Relaxed structures from a DFT study of interstitial B at the Lomer edge dislocation in Si (Fd-3m)

They can include metastable forms and reference structures, such as a clean host or a free molecule. Learned potentials proposed many of the starting structures, and made any amorphous part.

The defect in the dipole's cell (BSi560, charge +1, net moment 0.1 μB), relaxed in r2SCAN with forces of up to 0.14 eV/Å left:
561
Lattice="19.118 -19.3038 -1.9265 19.1181 19.3038 1.9234 0 0 15.3992" pbc="T T T"
Si 19.211 -17.229 0.003
Si 21.223 -15.856 -0.003
Si 17.433 -15.774 -0.018
Si 15.902 -11.678 -0.001
Si 19.647 -11.713 -0.012
Si 23.471 -11.73 -0.006
Si 12.137 -11.556 -0.004
Si 25.448 -10.374 -0.005
Si 10.201 -10.291 -0.002
Si 14.057 -10.288 -0.003
Si 17.787 -10.31 -0.004
Si 21.563 -10.327 -0.009
Si 8.272 -6.468 -0.002
Si 12.112 -6.465 -0.002
Si 15.821 -6.302 -0.003
Si 19.524 -6.188 -0.004
Si 23.388 -6.167 -0.006
Si 27.32 -6.075 -0.02
Si 31.264 -6.051 -0.007
Si 10.19 -5.23 -0.002
Si 6.487 -5.015 -0.001
Si 13.894 -5.013 -0.002
Si 17.574 -4.807 -0.003
Si 21.389 -4.802 -0.005
Si 25.279 -4.747 -0.009
Si 33.327 -4.748 -0.006
Si 29.27 -4.637 -0.035
Si 9.001 -1.238 -0.002
Si 11.382 -1.236 -0.001
Si 5.409 -0.758 -0.001
Si 14.974 -0.757 -0.003
Si 1.535 -0.697 0.003
Si 18.846 -0.703 -0.004
Si 22.719 -0.666 -0.005
Si 35.893 -0.654 0.008
Si 26.657 -0.551 -0.009
Si 31.964 -0.551 0.01
Si 34.113 0.805 0.106
Si 31.439 -2.047 1.8
Si 18.831 -18.559 1.932
Si 21.413 -14.482 1.919
Si 17.642 -14.433 1.914
Si 19.569 -13.063 1.917
Si 23.407 -13.128 1.921
Si 15.841 -12.989 1.924
Si 10.199 -9.011 1.924
Si 14.052 -9.004 1.923
Si 17.782 -8.976 1.922
Si 21.552 -8.944 1.921
Si 25.44 -8.944 1.921
Si 29.306 -8.935 1.921
Si 8.264 -7.743 1.924
Si 12.127 -7.74 1.923
Si 15.893 -7.614 1.923
Si 19.626 -7.554 1.921
Si 23.468 -7.565 1.921
Si 27.362 -7.502 1.919
Si 10.189 -3.985 1.923
Si 6.578 -3.713 1.923
Si 13.799 -3.713 1.923
Si 17.382 -3.451 1.921
Si 21.206 -3.433 1.921
Si 25.147 -3.352 1.917
Si 33.437 -3.345 1.915
Si 29.239 -3.206 1.873
Si 8.5 -2.469 1.923
Si 11.877 -2.47 1.924
Si 4.976 -2.088 1.924
Si 15.397 -2.089 1.922
Si 19.194 -2.046 1.922
Si 23.049 -2.021 1.92
Si 27.042 -1.915 1.906
Si 7.944 1.9 1.923
Si 12.451 1.901 1.923
Si 3.947 2.031 1.923
Si 16.453 2.027 1.922
Si 20.312 2.058 1.92
Si 24.112 2.096 1.92
Si 31.025 2.41 1.898
Si 27.618 2.494 1.897
Si 10.198 3.114 1.924
Si 6.05 3.348 1.923
Si 14.348 3.347 1.923
Si 18.297 3.442 1.921
Si 22.126 3.462 1.921
Si 25.696 3.736 1.91
Si 29.353 3.959 1.913
Si 8.259 7.481 1.923
Si 12.134 7.483 1.923
Si 16.042 7.575 1.923
Si 19.884 7.57 1.923
Si 23.617 7.63 1.922
Si 27.403 7.725 1.929
Si 10.194 8.921 1.923
Si 14.06 8.936 1.924
Si 17.959 8.965 1.924
Si 21.726 8.996 1.923
Si 25.474 8.999 1.925
Si 23.676 13.003 1.924
Si 16.106 13.144 1.923
Si 19.951 13.146 1.935
Si 18.081 14.548 1.948
Si 21.918 14.502 1.927
Si 35.494 -1.913 1.984
Si 32.954 3.673 1.953
Si 34.64 2.128 2.086
Si 30.359 1.115 3.736
Si 19.245 -17.218 3.848
Si 21.247 -15.846 3.848
Si 15.901 -11.676 3.848
Si 23.471 -11.73 3.848
Si 12.139 -11.56 3.85
Si 25.447 -10.373 3.848
Si 10.203 -10.292 3.848
Si 14.056 -10.286 3.848
Si 17.787 -10.309 3.848
Si 21.562 -10.328 3.849
Si 8.271 -6.467 3.848
Si 12.112 -6.466 3.848
Si 15.821 -6.302 3.848
Si 19.523 -6.189 3.847
Si 23.387 -6.167 3.847
Si 27.325 -6.063 3.847
Si 31.254 -6.047 3.848
Si 10.19 -5.23 3.848
Si 6.486 -5.014 3.848
Si 13.894 -5.014 3.848
Si 17.574 -4.807 3.847
Si 21.388 -4.803 3.846
Si 25.276 -4.745 3.846
Si 33.303 -4.734 3.847
Si 9 -1.237 3.847
Si 11.381 -1.236 3.849
Si 31.387 -0.953 3.826
Si 5.408 -0.755 3.849
Si 14.974 -0.757 3.847
Si 18.844 -0.704 3.847
Si 22.712 -0.669 3.846
Si 26.645 -0.581 3.844
Si 7.544 0.553 3.848
Si 12.842 0.552 3.848
Si 3.601 0.684 3.849
Si 16.785 0.674 3.847
Si 20.658 0.713 3.845
Si 24.528 0.754 3.845
Si 28.011 1.272 3.842
Si 10.2 4.575 3.849
Si 6.178 4.746 3.847
Si 14.225 4.745 3.848
Si 18.121 4.812 3.847
Si 21.941 4.818 3.846
Si 25.623 5.022 3.846
Si 33.031 5.022 3.846
Si 29.362 5.193 3.844
Si 8.238 6.037 3.849
Si 12.162 6.037 3.849
Si 16.118 6.172 3.848
Si 19.987 6.2 3.847
Si 23.694 6.314 3.847
Si 31.25 6.478 3.844
Si 21.718 10.336 3.847
Si 25.463 10.29 3.846
Si 14.055 10.371 3.849
Si 17.952 10.358 3.849
Si 23.616 11.685 3.847
Si 12.122 11.813 3.848
Si 19.869 11.761 3.85
Si 17.519 -15.701 3.895
Si 19.645 -11.715 3.853
Si 29.273 -4.611 3.851
Si 1.531 -0.678 3.852
Si 35.758 -0.416 3.869
B 34.576 1.237 3.89
Si 27.431 6.439 3.853
Si 16.03 11.744 3.85
Si 18.228 15.944 3.882
Si 22.101 15.863 3.851
Si 20.284 17.277 3.857
Si 32.892 0.567 4.624
Si 35.475 -1.925 5.728
Si 31.213 2.225 5.699
Si 34.763 2.216 5.664
Si 29.496 3.868 5.716
Si 18.835 -18.57 5.76
Si 21.412 -14.483 5.778
Si 17.643 -14.415 5.827
Si 19.575 -13.056 5.798
Si 23.406 -13.128 5.776
Si 15.841 -12.981 5.778
Si 10.198 -9.011 5.773
Si 14.051 -9.004 5.774
Si 17.781 -8.976 5.774
Si 21.552 -8.944 5.776
Si 25.439 -8.944 5.775
Si 29.305 -8.936 5.774
Si 8.263 -7.743 5.772
Si 12.126 -7.74 5.773
Si 15.892 -7.613 5.774
Si 19.625 -7.554 5.773
Si 23.468 -7.565 5.774
Si 27.361 -7.502 5.778
Si 10.187 -3.985 5.773
Si 6.575 -3.712 5.773
Si 13.797 -3.713 5.773
Si 17.379 -3.452 5.772
Si 21.201 -3.434 5.772
Si 25.135 -3.355 5.775
Si 33.39 -3.328 5.768
Si 29.192 -3.235 5.843
Si 8.498 -2.468 5.772
Si 11.875 -2.47 5.773
Si 4.972 -2.087 5.772
Si 15.395 -2.089 5.772
Si 19.191 -2.047 5.772
Si 23.043 -2.023 5.772
Si 27.026 -1.92 5.785
Si 7.949 1.9 5.773
Si 12.455 1.901 5.773
Si 3.959 2.031 5.774
Si 16.461 2.028 5.772
Si 20.33 2.059 5.77
Si 24.148 2.098 5.77
Si 27.68 2.492 5.79
Si 10.202 3.115 5.774
Si 6.058 3.35 5.774
Si 14.353 3.348 5.773
Si 18.308 3.441 5.771
Si 22.15 3.462 5.771
Si 25.748 3.733 5.778
Si 33.015 3.722 5.767
Si 8.258 7.481 5.774
Si 12.134 7.484 5.774
Si 16.041 7.575 5.772
Si 19.884 7.569 5.771
Si 23.616 7.629 5.77
Si 27.4 7.73 5.767
Si 10.193 8.922 5.774
Si 14.059 8.936 5.773
Si 17.958 8.964 5.772
Si 21.726 8.995 5.771
Si 25.471 9.001 5.769
Si 23.677 13.002 5.771
Si 19.957 13.135 5.773
Si 16.092 13.154 5.774
Si 18.085 14.527 5.774
Si 21.917 14.5 5.772
Si 31.34 -2.052 5.867
Si 34.089 0.81 7.563
Si 29.382 5.162 7.638
Si 19.194 -17.245 7.696
Si 21.211 -15.862 7.696
Si 17.387 -15.83 7.698
Si 15.898 -11.673 7.704
Si 19.648 -11.709 7.719
Si 23.47 -11.73 7.702
Si 12.135 -11.563 7.698
Si 25.447 -10.374 7.702
Si 10.202 -10.294 7.696
Si 14.052 -10.287 7.7
Si 17.786 -10.309 7.701
Si 21.564 -10.324 7.709
Si 8.271 -6.469 7.698
Si 12.11 -6.466 7.699
Si 15.819 -6.302 7.699
Si 19.521 -6.188 7.699
Si 23.384 -6.167 7.701
Si 27.307 -6.088 7.725
Si 31.254 -6.053 7.705
Si 10.189 -5.23 7.698
Si 6.485 -5.016 7.696
Si 13.892 -5.014 7.698
Si 17.572 -4.807 7.697
Si 21.386 -4.803 7.698
Si 25.274 -4.749 7.704
Si 29.249 -4.656 7.747
Si 33.307 -4.735 7.692
Si 9 -1.237 7.698
Si 11.382 -1.236 7.698
Si 5.407 -0.758 7.697
Si 14.975 -0.756 7.697
Si 1.53 -0.693 7.693
Si 18.848 -0.703 7.696
Si 22.723 -0.666 7.696
Si 26.662 -0.554 7.701
Si 31.959 -0.588 7.675
Si 35.883 -0.639 7.683
Si 7.543 0.552 7.697
Si 12.843 0.552 7.698
Si 3.599 0.678 7.696
Si 16.787 0.675 7.697
Si 20.664 0.714 7.696
Si 24.538 0.762 7.699
Si 28.14 1.223 7.698
Si 30.514 1.2 7.699
Si 10.199 4.575 7.699
Si 6.178 4.746 7.7
Si 14.225 4.745 7.698
Si 18.121 4.812 7.696
Si 21.942 4.818 7.694
Si 25.62 5.028 7.699
Si 33.042 5.013 7.699
Si 8.238 6.037 7.7
Si 12.161 6.037 7.699
Si 16.117 6.172 7.697
Si 19.987 6.2 7.695
Si 23.692 6.318 7.697
Si 27.448 6.421 7.666
Si 31.256 6.466 7.695
Si 21.718 10.335 7.695
Si 25.463 10.29 7.692
Si 14.054 10.371 7.698
Si 17.951 10.359 7.695
Si 16.029 11.744 7.695
Si 23.615 11.685 7.694
Si 12.12 11.812 7.701
Si 19.869 11.76 7.694
Si 18.22 15.938 7.67
Si 22.096 15.861 7.694
Si 20.278 17.276 7.689
Si 18.838 -18.585 9.623
Si 17.581 -14.486 9.628
Si 21.393 -14.495 9.622
Si 19.532 -13.101 9.626
Si 23.392 -13.137 9.621
Si 15.826 -12.991 9.626
Si 10.197 -9.017 9.624
Si 14.047 -9.004 9.625
Si 17.777 -8.976 9.627
Si 25.434 -8.951 9.634
Si 21.554 -8.937 9.628
Si 29.307 -8.937 9.627
Si 8.264 -7.746 9.622
Si 12.123 -7.741 9.623
Si 15.889 -7.614 9.624
Si 19.622 -7.554 9.625
Si 23.47 -7.562 9.628
Si 27.355 -7.515 9.642
Si 10.191 -3.986 9.623
Si 6.582 -3.715 9.622
Si 13.8 -3.712 9.622
Si 17.384 -3.45 9.621
Si 21.211 -3.43 9.621
Si 25.157 -3.344 9.623
Si 33.451 -3.347 9.624
Si 29.297 -3.137 9.628
Si 8.503 -2.47 9.622
Si 11.878 -2.469 9.623
Si 4.982 -2.09 9.621
Si 15.399 -2.088 9.622
Si 19.197 -2.045 9.621
Si 23.056 -2.018 9.621
Si 35.542 -1.993 9.613
Si 27.057 -1.905 9.624
Si 31.554 -1.91 9.62
Si 7.939 1.899 9.623
Si 12.451 1.901 9.623
Si 3.937 2.027 9.623
Si 16.454 2.027 9.621
Si 20.313 2.058 9.62
Si 24.112 2.097 9.621
Si 34.527 2.082 9.572
Si 27.638 2.471 9.614
Si 31.015 2.461 9.605
Si 10.196 3.114 9.623
Si 6.044 3.347 9.622
Si 14.348 3.347 9.623
Si 18.298 3.442 9.621
Si 22.127 3.463 9.621
Si 25.714 3.717 9.617
Si 32.934 3.714 9.624
Si 29.331 3.982 9.604
Si 8.258 7.481 9.626
Si 12.134 7.483 9.624
Si 16.041 7.575 9.622
Si 19.884 7.57 9.619
Si 23.616 7.631 9.62
Si 27.411 7.712 9.595
Si 10.193 8.921 9.626
Si 14.059 8.936 9.623
Si 17.958 8.965 9.619
Si 21.726 8.997 9.62
Si 25.481 8.99 9.606
Si 23.675 13.002 9.618
Si 19.948 13.145 9.609
Si 16.093 13.153 9.616
Si 18.076 14.545 9.599
Si 21.915 14.501 9.617
Si 21.21 -15.864 11.547
Si 19.636 -11.723 11.541
Si 23.462 -11.739 11.547
Si 25.438 -10.387 11.549
Si 14.048 -10.29 11.548
Si 17.778 -10.317 11.549
Si 21.555 -10.334 11.543
Si 8.272 -6.47 11.547
Si 12.113 -6.466 11.548
Si 15.822 -6.3 11.547
Si 19.526 -6.185 11.547
Si 23.395 -6.16 11.548
Si 31.271 -6.042 11.549
Si 10.191 -5.232 11.548
Si 6.489 -5.017 11.547
Si 13.894 -5.014 11.547
Si 17.575 -4.805 11.546
Si 21.393 -4.8 11.546
Si 25.287 -4.74 11.548
Si 33.332 -4.743 11.548
Si 9.001 -1.238 11.547
Si 11.382 -1.236 11.548
Si 5.409 -0.759 11.547
Si 14.975 -0.757 11.547
Si 1.536 -0.7 11.548
Si 18.847 -0.703 11.546
Si 22.721 -0.665 11.545
Si 35.895 -0.659 11.548
Si 31.965 -0.556 11.544
Si 26.665 -0.549 11.545
Si 7.543 0.551 11.547
Si 12.842 0.552 11.548
Si 3.599 0.674 11.547
Si 16.785 0.675 11.546
Si 20.661 0.715 11.545
Si 24.534 0.764 11.546
Si 34.091 0.777 11.548
Si 28.127 1.239 11.541
Si 30.507 1.232 11.529
Si 10.196 4.573 11.548
Si 6.169 4.742 11.548
Si 14.222 4.744 11.547
Si 18.116 4.813 11.546
Si 21.931 4.821 11.545
Si 25.613 5.022 11.541
Si 33.025 5.016 11.55
Si 29.323 5.227 11.533
Si 8.232 6.033 11.549
Si 12.159 6.036 11.548
Si 16.114 6.172 11.547
Si 19.981 6.203 11.545
Si 23.685 6.315 11.544
Si 27.403 6.465 11.54
Si 31.24 6.467 11.547
Si 21.714 10.341 11.54
Si 25.467 10.281 11.534
Si 14.057 10.37 11.549
Si 17.952 10.359 11.543
Si 16.032 11.745 11.543
Si 23.619 11.679 11.538
Si 19.865 11.769 11.537
Si 18.272 15.895 11.54
Si 22.112 15.856 11.544
Si 20.296 17.266 11.542
Si 19.195 -17.246 11.551
Si 17.383 -15.836 11.557
Si 15.889 -11.682 11.553
Si 12.134 -11.569 11.554
Si 10.201 -10.298 11.55
Si 27.341 -6.049 11.551
Si 29.303 -4.586 11.553
Si 12.125 11.81 11.554
Si 18.839 -18.579 13.482
Si 17.612 -14.453 13.459
Si 21.4 -14.491 13.47
Si 19.551 -13.079 13.462
Si 23.396 -13.136 13.471
Si 15.824 -12.998 13.478
Si 10.196 -9.011 13.472
Si 14.05 -9.004 13.472
Si 17.781 -8.976 13.471
Si 21.552 -8.943 13.466
Si 25.437 -8.949 13.465
Si 29.309 -8.936 13.47
Si 8.262 -7.743 13.472
Si 12.125 -7.741 13.473
Si 15.892 -7.613 13.471
Si 19.625 -7.554 13.47
Si 23.469 -7.565 13.467
Si 27.359 -7.51 13.462
Si 10.192 -3.986 13.472
Si 6.583 -3.716 13.472
Si 13.8 -3.713 13.472
Si 17.383 -3.451 13.471
Si 21.211 -3.431 13.47
Si 25.159 -3.343 13.47
Si 33.46 -3.346 13.472
Si 29.305 -3.125 13.476
Si 8.504 -2.47 13.472
Si 11.879 -2.469 13.473
Si 4.983 -2.09 13.473
Si 15.399 -2.089 13.472
Si 19.197 -2.046 13.471
Si 23.055 -2.018 13.47
Si 35.552 -2.003 13.479
Si 27.056 -1.901 13.469
Si 31.571 -1.897 13.477
Si 7.939 1.899 13.473
Si 12.45 1.901 13.473
Si 3.937 2.025 13.473
Si 16.452 2.027 13.471
Si 20.31 2.058 13.47
Si 24.107 2.099 13.469
Si 34.515 2.093 13.515
Si 27.628 2.474 13.465
Si 31.013 2.463 13.45
Si 10.195 3.113 13.473
Si 6.042 3.345 13.472
Si 14.346 3.347 13.473
Si 18.295 3.442 13.471
Si 22.123 3.464 13.47
Si 25.707 3.722 13.467
Si 32.925 3.723 13.479
Si 29.325 3.98 13.459
Si 8.256 7.477 13.474
Si 12.134 7.482 13.473
Si 16.042 7.574 13.472
Si 19.881 7.572 13.469
Si 23.608 7.637 13.466
Si 27.389 7.738 13.47
Si 10.193 8.917 13.474
Si 14.06 8.934 13.473
Si 17.957 8.967 13.47
Si 21.717 9.005 13.469
Si 25.464 9.008 13.47
Si 23.683 12.995 13.467
Si 16.109 13.142 13.473
Si 19.966 13.129 13.47
Si 18.099 14.52 13.47
Si 21.925 14.495 13.469
Si 7.544 0.551 15.398
Si 12.842 0.552 15.397
Si 3.6 0.676 15.399
Si 16.785 0.675 15.396
Si 20.659 0.714 15.395
Si 24.53 0.765 15.393
Si 28.119 1.235 15.388
Si 30.498 1.224 15.363
Si 10.197 4.573 15.398
Si 6.172 4.743 15.397
Si 14.223 4.744 15.398
Si 18.116 4.813 15.396
Si 21.931 4.821 15.395
Si 25.605 5.033 15.385
Si 33.027 4.991 15.424
Si 29.331 5.217 15.391
Si 8.234 6.033 15.398
Si 12.159 6.036 15.398
Si 16.115 6.172 15.397
Si 19.98 6.203 15.395
Si 23.679 6.323 15.391
Si 27.409 6.458 15.396
Si 31.249 6.457 15.405
Si 21.715 10.341 15.4
Si 25.462 10.29 15.399
Si 14.06 10.369 15.397
Si 17.957 10.356 15.397
Si 16.038 11.739 15.398
Si 23.616 11.686 15.398
Si 12.128 11.81 15.396
Si 19.866 11.769 15.405
Si 18.28 15.888 15.401
Si 22.115 15.852 15.396
Si 20.301 17.263 15.398
